Relaxed structures: I4/mmm WSi2(001) on F-43m AlP(110)

6 cells of WSi2(001) on 3 of AlP(110), with [100] along [1-1-2]; the film is strained by +4.4% and −1.5% in the plane and −0.4% along its normal. The learned potential PET-MAD placed the film on the substrate, for up to three pairs of terminations. DFT then relaxed up to 6 Å on each side of the interface, with the rest of the substrate held and the rest of the film rigid, and the same atoms of each slab alone.

The interface (30 Al, 30 P, 36 Si and 18 W atoms), relaxed in r2SCAN+rVV10:
114
Lattice="3.8633 5.4636 0 -7.7267 5.4636 0 0 0 43.2" pbc="T T F"
P -0.005 1.223 6.624
P -3.868 6.686 6.624
P -0.005 6.686 6.624
Al -1.936 2.326 7.231
Al -5.799 7.79 7.231
Al -1.936 7.79 7.231
Al -0.001 0.003 8.646
Al -3.864 5.466 8.646
Al -0.001 5.466 8.646
P -5.797 4.099 8.741
P -1.934 4.099 8.741
P 1.93 4.099 8.741
P 0 1.342 10.639
P -3.863 6.806 10.639
P 0 6.806 10.639
Al -1.93 2.717 10.678
Al -5.794 8.181 10.678
Al -1.93 8.181 10.678
Al 0 0 12.586
P -5.795 4.098 12.586
P -1.932 4.098 12.586
P 1.932 4.098 12.586
Al -3.863 5.464 12.586
Al 0 5.464 12.586
P 0 1.366 14.517
Al -1.932 2.732 14.517
Al 1.932 2.732 14.517
P -3.863 6.83 14.517
P 0 6.83 14.517
Al -1.932 8.195 14.517
Al 0 0 16.449
P -5.795 4.098 16.449
P -1.932 4.098 16.449
P 1.932 4.098 16.449
Al -3.863 5.464 16.449
Al 0 5.464 16.449
P 0 1.366 18.381
Al -1.932 2.732 18.381
Al 1.932 2.732 18.381
P -3.863 6.83 18.381
P 0 6.83 18.381
Al -1.932 8.195 18.381
P -1.942 4.102 20.321
P 1.974 4.128 20.331
Al -3.911 5.423 20.297
Al 0.009 5.444 20.294
Al -7.698 5.5 20.317
P -1.973 9.517 20.321
P 0.094 1.5 22.184
Al -1.92 2.708 22.243
P -0.014 6.854 22.174
Al -2.036 8.049 22.187
P -3.969 6.704 22.278
Al -5.704 8.306 22.325
Al -4.04 5.165 24.094
Al -0.011 5.564 24.119
P -2.176 9.298 24.134
P -1.92 4.097 24.163
P 2.088 4.446 24.167
Al -7.498 5.771 24.192
Si 0.676 1.729 26.256
Si -2.46 8.37 26.295
Si -1.948 3.634 26.401
Si 2.501 4.497 26.423
Si -4.542 5.53 26.431
Si -0.012 6.468 26.371
W -1.607 1.371 27.685
W -4.172 3.212 27.709
W 0.293 4.073 27.703
W -6.781 5.016 27.718
W -2.249 5.973 27.702
W -4.812 7.762 27.678
Si 0.646 1.836 28.904
Si -1.94 3.67 28.949
Si -4.521 5.471 28.944
Si 0.006 6.376 28.919
Si -2.565 8.223 28.932
Si 2.565 4.568 28.954
Si -1.611 1.386 30.248
Si -4.185 3.197 30.256
Si 0.315 4.105 30.25
Si -6.766 5.024 30.26
Si -2.25 5.94 30.251
Si -4.832 7.755 30.253
W 0.642 1.836 31.547
W -1.933 3.658 31.547
W 2.574 4.568 31.547
W -4.509 5.479 31.547
W -0.002 6.389 31.547
W -2.577 8.21 31.547
Si -1.609 1.38 32.823
Si -4.185 3.201 32.823
Si 0.322 4.112 32.823
Si -6.761 5.022 32.823
Si -2.253 5.933 32.823
Si -4.829 7.754 32.823
Si 0.645 1.831 34.12
Si -1.93 3.652 34.12
Si 2.577 4.563 34.12
Si -4.506 5.473 34.12
Si 0.002 6.384 34.12
Si -2.574 8.205 34.12
W -1.611 1.377 35.371
W -4.186 3.198 35.371
W 0.321 4.108 35.371
W -6.762 5.019 35.371
W -2.255 5.929 35.371
W -4.83 7.751 35.371
Si 0.647 1.83 36.619
Si -1.929 3.651 36.619
Si 2.579 4.562 36.619
Si -4.504 5.473 36.619
Si 0.003 6.383 36.619
Si -2.572 8.204 36.619

The strained slab of I4/mmm WSi2(001) alone (36 Si and 18 W atoms), relaxed in r2SCAN+rVV10:
54
Lattice="3.8633 5.4636 0 -7.7267 5.4636 0 0 0 24" pbc="T T F"
Si 0.638 1.85 6.926
Si -1.938 3.671 6.926
Si 2.57 4.581 6.926
Si -4.513 5.492 6.926
Si -0.006 6.403 6.926
Si -2.582 8.224 6.926
W -1.616 1.395 8.145
W -4.191 3.216 8.145
W 0.316 4.126 8.145
W -6.767 5.037 8.145
W -2.26 5.948 8.145
W -4.835 7.769 8.145
Si 0.638 1.85 9.413
Si -1.937 3.671 9.413
Si 2.57 4.582 9.413
Si -4.513 5.492 9.413
Si -0.006 6.403 9.413
Si -2.581 8.224 9.413
Si -1.615 1.394 10.707
Si -4.191 3.215 10.707
Si 0.317 4.126 10.707
Si -6.766 5.036 10.707
Si -2.259 5.947 10.707
Si -4.835 7.768 10.707
W 0.638 1.849 12
W -1.937 3.67 12
W 2.57 4.581 12
W -4.513 5.492 12
W -0.005 6.402 12
W -2.581 8.223 12
Si -1.613 1.393 13.276
Si -4.189 3.214 13.276
Si 0.319 4.124 13.276
Si -6.764 5.035 13.276
Si -2.257 5.946 13.276
Si -4.832 7.767 13.276
Si 0.642 1.844 14.573
Si -1.934 3.665 14.573
Si 2.574 4.576 14.573
Si -4.509 5.487 14.573
Si -0.002 6.397 14.573
Si -2.578 8.218 14.573
W -1.614 1.39 15.824
W -4.19 3.211 15.824
W 0.317 4.121 15.824
W -6.766 5.032 15.824
W -2.258 5.942 15.824
W -4.834 7.764 15.824
Si 0.643 1.843 17.072
Si -1.932 3.664 17.072
Si 2.575 4.575 17.072
Si -4.508 5.486 17.072
Si -0.001 6.396 17.072
Si -2.576 8.217 17.072
